Relaxed crystal structures

CsAlO2 (Cmce), relaxed in r2SCAN:
{"group": "Cmce", "cell": {"a": 5.784, "b": 12.634, "c": 8.125}, "sites": [["Cs", "8f", 0, 0.334, 0.0695], ["Al", "8f", 0, 0.0406, 0.1413], ["O", "8f", 0, 0.093, 0.9359], ["O", "8e", 0.25, 0.0739, 0.25]]}

CsAlO2 (I41/amd), relaxed in r2SCAN:
{"group": "I4_1/amd", "origin": 2, "cell": {"a": 13.592, "c": 6.985}, "sites": [["Cs", "16h", 0, 0.1196, 0.0903], ["Al", "16f", 0.4054, 0, 0], ["O", "16g", 0.3372, 0.5872, 0.875], ["O", "16h", 0, 0.0574, 0.6456]]}

CsAlO2 (C2/c), relaxed in r2SCAN:
{"group": "C2/c", "cell": {"a": 6.54, "b": 10.789, "c": 4.904, "beta": 108.79}, "sites": [["Cs", "4e", 0, 0.3446, 0.25], ["Al", "4e", 0, 0.9967, 0.25], ["O", "8f", 0.1498, 0.0822, 0.0693]]}

CsKAl2O4 (Pca21), relaxed in r2SCAN:
{"group": "Pca2_1", "cell": {"a": 11.338, "b": 5.595, "c": 15.922}, "sites": [["Cs", "4a", 0.0061, 0.5046, 0.0635], ["Cs", "4a", 0.7534, 0.9682, 0.8124], ["K", "4a", 1.0044, 1.007, 0.9366], ["K", "4a", 0.2588, 0.5367, 0.1866], ["Al", "4a", -0.0028, 0.002, 0.1911], ["Al", "4a", 0.9991, 0.4984, 0.8159], ["Al", "4a", 0.25, 0.0257, 0.0653], ["Al", "4a", 0.7461, 0.4739, 0.9408], ["O", "4a", 0.2672, 0.3091, 0.0195], ["O", "4a", 0.7277, 0.1915, 0.9874], ["O", "4a", 0.3759, 0.9535, 0.1243], ["O", "4a", 0.6163, 0.5461, 0.8861], ["O", "4a", 0.1279, 0.0311, 0.133], ["O", "4a", 0.8658, 0.4655, 0.8709], ["O", "4a", 0.9921, 0.214, 0.2725], ["O", "4a", 0.0092, 0.2842, 0.736]]}

Cs3NaAl4O8 (P-1), relaxed in r2SCAN:
{"group": "P-1", "cell": {"a": 11.408, "b": 6.75, "c": 8.239, "alpha": 87.82, "beta": 89.88, "gamma": 63.48}, "sites": [["Cs", "2i", 0.8343, 0.6555, 0.0923], ["Cs", "2i", 0.3368, 0.6593, 0.0796], ["Cs", "2i", 0.0914, 0.659, 0.4394], ["Na", "2i", 0.5525, 0.6842, 0.5395], ["Al", "2i", 0.9876, 0.0739, 0.1401], ["Al", "2i", 0.485, 0.0763, 0.1393], ["Al", "2i", 0.2469, 0.0581, 0.3651], ["Al", "2i", 0.7268, 0.1031, 0.3496], ["O", "2i", 0.9559, 0.1971, 0.9381], ["O", "2i", 0.4449, 0.195, 0.9358], ["O", "2i", 0.2044, 0.1716, 0.5603], ["O", "2i", 0.6723, 0.2249, 0.5448], ["O", "2i", 0.1099, 0.1069, 0.2455], ["O", "2i", 0.3527, 0.1477, 0.2702], ["O", "2i", 0.5879, 0.1697, 0.2306], ["O", "2i", 0.8447, 0.1608, 0.2533]]}

Cs3AgAl4O8 (P-1), relaxed in r2SCAN:
{"group": "P-1", "cell": {"a": 10.811, "b": 7.165, "c": 8.171, "alpha": 98.07, "beta": 90.8, "gamma": 73.2}, "sites": [["Cs", "2i", 0.8158, 0.6276, 0.0508], ["Ag", "2i", 0.2827, 0.8362, 0.0424], ["Cs", "2i", 0.0906, 0.6644, 0.4088], ["Cs", "2i", 0.536, 0.6692, 0.3678], ["Al", "2i", 0.9858, 0.0756, 0.1545], ["Al", "2i", 0.4843, 0.0864, 0.1524], ["Al", "2i", 0.2217, 0.1594, 0.348], ["Al", "2i", 0.7518, 0.9925, 0.3908], ["O", "2i", 0.9161, 0.1542, 0.9635], ["O", "2i", 0.523, 0.1511, 0.9578], ["O", "2i", 0.2058, 0.2562, 0.564], ["O", "2i", 0.7338, 0.0876, 0.6061], ["O", "2i", 0.076, 0.2262, 0.2434], ["O", "2i", 0.3373, 0.2288, 0.2427], ["O", "2i", 0.607, 0.0559, 0.2903], ["O", "2i", 0.8769, 0.038, 0.2881]]}

Cs3AgAl4O8 (P-1), relaxed in PBEsol:
{"group": "P-1", "cell": {"a": 10.761, "b": 7.152, "c": 8.151, "alpha": 97.13, "beta": 91, "gamma": 73.29}, "sites": [["Cs", "2i", 0.8148, 0.622, 0.055], ["Ag", "2i", 0.282, 0.8428, 0.047], ["Cs", "2i", 0.0901, 0.6681, 0.4128], ["Cs", "2i", 0.5319, 0.6846, 0.3795], ["Al", "2i", 0.9861, 0.0777, 0.1541], ["Al", "2i", 0.4842, 0.0888, 0.1517], ["Al", "2i", 0.2196, 0.1663, 0.3432], ["Al", "2i", 0.754, 0.9879, 0.3923], ["O", "2i", 0.9134, 0.1522, 0.9601], ["O", "2i", 0.5251, 0.1498, 0.9541], ["O", "2i", 0.2046, 0.2622, 0.5601], ["O", "2i", 0.7374, 0.0821, 0.6079], ["O", "2i", 0.0723, 0.2383, 0.2375], ["O", "2i", 0.3368, 0.2367, 0.238], ["O", "2i", 0.606, 0.0542, 0.2944], ["O", "2i", 0.8803, 0.0351, 0.2911]]}

Cs3AgAl4O8 (Pca21), relaxed in r2SCAN:
{"group": "Pca2_1", "cell": {"a": 11.407, "b": 5.793, "c": 15.83}, "sites": [["Ag", "4a", 0.0426, 0.3666, 0.066], ["Cs", "4a", 0.7486, 0.9972, 0.8377], ["Cs", "4a", 0.9919, 0.9182, 0.9705], ["Cs", "4a", 0.2763, 0.4942, 0.2004], ["Al", "4a", -0.0047, 0.0331, 0.2165], ["Al", "4a", 0.9831, 0.4658, 0.8408], ["Al", "4a", 0.2458, 0.0007, 0.0883], ["Al", "4a", 0.7369, 0.5012, 0.965], ["O", "4a", 0.2619, 0.2477, 0.0247], ["O", "4a", 0.7325, 0.2503, 1.0272], ["O", "4a", 0.3659, 0.9733, 0.1561], ["O", "4a", 0.5901, 0.5396, 0.9251], ["O", "4a", 0.1153, 0.0591, 0.1461], ["O", "4a", 0.842, 0.4813, 0.8854], ["O", "4a", 0.9931, 0.2813, 0.2812], ["O", "4a", -0.0041, 0.2129, 0.7809]]}

Cs3AgAl4O8 (Cmcm), relaxed in r2SCAN:
{"group": "Cmcm", "cell": {"a": 11.106, "b": 16.227, "c": 5.766}, "sites": [["Ag", "4a", 0, 0, 0], ["Cs", "4c", 0, 0.4352, 0.25], ["Cs", "8g", 0.2116, 0.8184, 0.25], ["Al", "8g", 0.2278, 0.0629, 0.25], ["Al", "4c", 0, 0.2077, 0.25], ["Al", "4c", 0, 0.667, 0.25], ["O", "8e", 0.198, 0, 0], ["O", "8g", 0.1285, 0.1453, 0.25], ["O", "8g", 0.3743, 0.1004, 0.25], ["O", "8f", 0, 0.2709, 0.0003]]}
